Relaxed crystal structures

K2Ti5C3O4 (R-3m), relaxed in r2SCAN:
{"group": "R-3m", "cell": {"a": 3.05, "c": 59.142}, "sites": [["C", "3a", 0, 0, 0], ["Ti", "6c", 0, 0, 0.3538], ["O", "6c", 0, 0, 0.2935], ["K", "6c", 0, 0, 0.0728], ["O", "6c", 0, 0, 0.4392], ["Ti", "6c", 0, 0, 0.2081], ["C", "6c", 0, 0, 0.1451], ["Ti", "3b", 0, 0, 0.5]]}

Mg3Ti5C2O4 (R-3m), relaxed in r2SCAN:
{"group": "R-3m", "cell": {"a": 3.007, "c": 58.629}, "sites": [["Ti", "3a", 0, 0, 0], ["Ti", "6c", 0, 0, 0.3747], ["C", "6c", 0, 0, 0.0617], ["Ti", "6c", 0, 0, 0.2522], ["O", "6c", 0, 0, 0.4386], ["Mg", "6c", 0, 0, 0.1254], ["O", "6c", 0, 0, 0.1873], ["Mg", "3b", 0, 0, 0.5]]}

Mg3Ti5C2O4 (P3m1), relaxed in r2SCAN:
{"group": "P3m1", "cell": {"a": 3.005, "c": 19.478}, "sites": [["Ti", "1a", 0, 0, 0], ["Ti", "1b", "1/3", "2/3", 0.1226], ["C", "1a", 0, 0, 0.1843], ["Ti", "1c", "2/3", "1/3", 0.2425], ["O", "1b", "1/3", "2/3", 0.3153], ["Mg", "1a", 0, 0, 0.3757], ["O", "1c", "2/3", "1/3", 0.4381], ["Mg", "1b", "1/3", "2/3", 0.4999], ["O", "1a", 0, 0, 0.5623], ["Mg", "1c", "2/3", "1/3", 0.6241], ["O", "1b", "1/3", "2/3", 0.6851], ["Ti", "1a", 0, 0, 0.7574], ["C", "1c", "2/3", "1/3", 0.8156], ["Ti", "1b", "1/3", "2/3", 0.878]]}

Mg3Ti5C2O4 (R3m), relaxed in r2SCAN:
{"group": "R3m", "cell": {"a": 3.003, "c": 58.783}, "sites": [["Ti", "3a", 0, 0, 0], ["C", "3a", 0, 0, 0.3528], ["Ti", "3a", 0, 0, 0.7063], ["Ti", "3a", 0, 0, 0.0835], ["C", "3a", 0, 0, 0.4363], ["Ti", "3a", 0, 0, 0.7912], ["Ti", "3a", 0, 0, 0.1633], ["O", "3a", 0, 0, 0.5201], ["Mg", "3a", 0, 0, 0.8735], ["O", "3a", 0, 0, 0.2275], ["Mg", "3a", 0, 0, 0.5814], ["O", "3a", 0, 0, 0.9353], ["Mg", "3a", 0, 0, 0.2892], ["O", "3a", 0, 0, 0.6427]]}

Mg2Ti4C3O3 (Pmma), relaxed in r2SCAN:
{"group": "Pmma", "cell": {"a": 4.273, "b": 4.275, "c": 12.991}, "sites": [["Mg", "2e", 0.25, 0, 0.0792], ["O", "2e", 0.25, 0, 0.2447], ["Ti", "2e", 0.25, 0, 0.4222], ["C", "2e", 0.25, 0, 0.5855], ["Ti", "2e", 0.25, 0, 0.7423], ["O", "2e", 0.25, 0, 0.9199], ["O", "2f", 0.25, 0.5, 0.0808], ["Ti", "2f", 0.25, 0.5, 0.2565], ["C", "2f", 0.25, 0.5, 0.4134], ["Ti", "2f", 0.25, 0.5, 0.5823], ["C", "2f", 0.25, 0.5, 0.7497], ["Mg", "2f", 0.25, 0.5, 0.9188]]}
